Relaxed structures from a DFT study of gaseous (CH2SiH2)2; name: 1,3-disilacyclobutane

They can include metastable forms and fragments. An ion may have rearranged or come apart. Learned potentials proposed many of the starting structures.

The neutral form of the molecule with SMILES C1[SiH2]C[SiH2]1 (2 C, 8 H and 2 Si atoms, singlet), relaxed in ωB97X-D3(BJ):
12
pbc="F F F"
C -1.312 -0.27 -0.244
Si 0.033 -0.927 0.913
C 1.358 0.099 0.035
Si -0.069 1.065 -0.744
H -1.502 -0.964 -1.067
H -2.263 0.039 0.185
H -0.176 -0.476 2.313
H 0.235 -2.399 0.909
H 1.894 -0.494 -0.71
H 2.081 0.641 0.642
H -0.321 2.345 -0.033
H 0.044 1.342 -2.2

The cation of the molecule with SMILES C1[SiH2]C[SiH2]1 (2 C, 8 H and 2 Si atoms, charge +1, doublet), relaxed in ωB97X-D3(BJ):
12
pbc="F F F"
C -0.138 -1.296 -0.707
Si 1.171 -0.433 0.287
C 0.132 1.268 0.697
Si -1.192 0.206 -0.417
H 0.126 -1.467 -1.75
H -0.521 -2.209 -0.252
H 1.407 -0.941 1.65
H 2.312 0.118 -0.464
H -0.141 1.414 1.74
H 0.519 2.176 0.24
H -2.301 0.056 0.541
H -1.375 1.11 -1.565

The neutral form of the molecule with SMILES [CH]1[SiH2]C[SiH2]1 (2 C, 7 H and 2 Si atoms, doublet), relaxed in ωB97X-D3(BJ):
11
pbc="F F F"
C 0.012 -0.707 1.271
Si 1.314 -0.196 0.046
C -0.01 0.589 -1.056
Si -1.312 0.052 0.209
H 0.021 -1.233 2.216
H 2.32 0.763 0.579
H 2.049 -1.327 -0.583
H -0.115 0.129 -2.039
H 0.084 1.668 -1.182
H -2.048 1.176 0.85
H -2.316 -0.915 -0.311

The cation of the molecule with SMILES [CH]1[SiH2]C[SiH2]1 (2 C, 7 H and 2 Si atoms, charge +1, singlet), relaxed in ωB97X-D3(BJ):
11
pbc="F F F"
C -0.158 -0.957 0.978
Si 1.246 0.088 0.523
C 0.584 0.655 -1.062
Si -1.132 0.182 -0.268
H -0.434 -1.086 2.022
H 2.231 0.746 1.401
H -0.128 -1.936 0.482
H 0.725 -0.084 -1.861
H 0.825 1.647 -1.436
H -1.765 1.326 0.406
H -1.993 -0.58 -1.183

The anion of the molecule with SMILES [CH]1[SiH2]C[SiH2]1 (2 C, 7 H and 2 Si atoms, charge -1, singlet), relaxed in ωB97X-D3(BJ):
11
pbc="F F F"
C 0.012 -0.721 1.282
Si 1.27 -0.225 0.114
C -0.01 0.584 -1.041
Si -1.266 0.009 0.271
H 0.022 -1.252 2.226
H 2.367 0.754 0.509
H 2.114 -1.259 -0.619
H -0.114 0.121 -2.025
H 0.082 1.666 -1.161
H -2.109 1.168 0.786
H -2.368 -0.845 -0.342
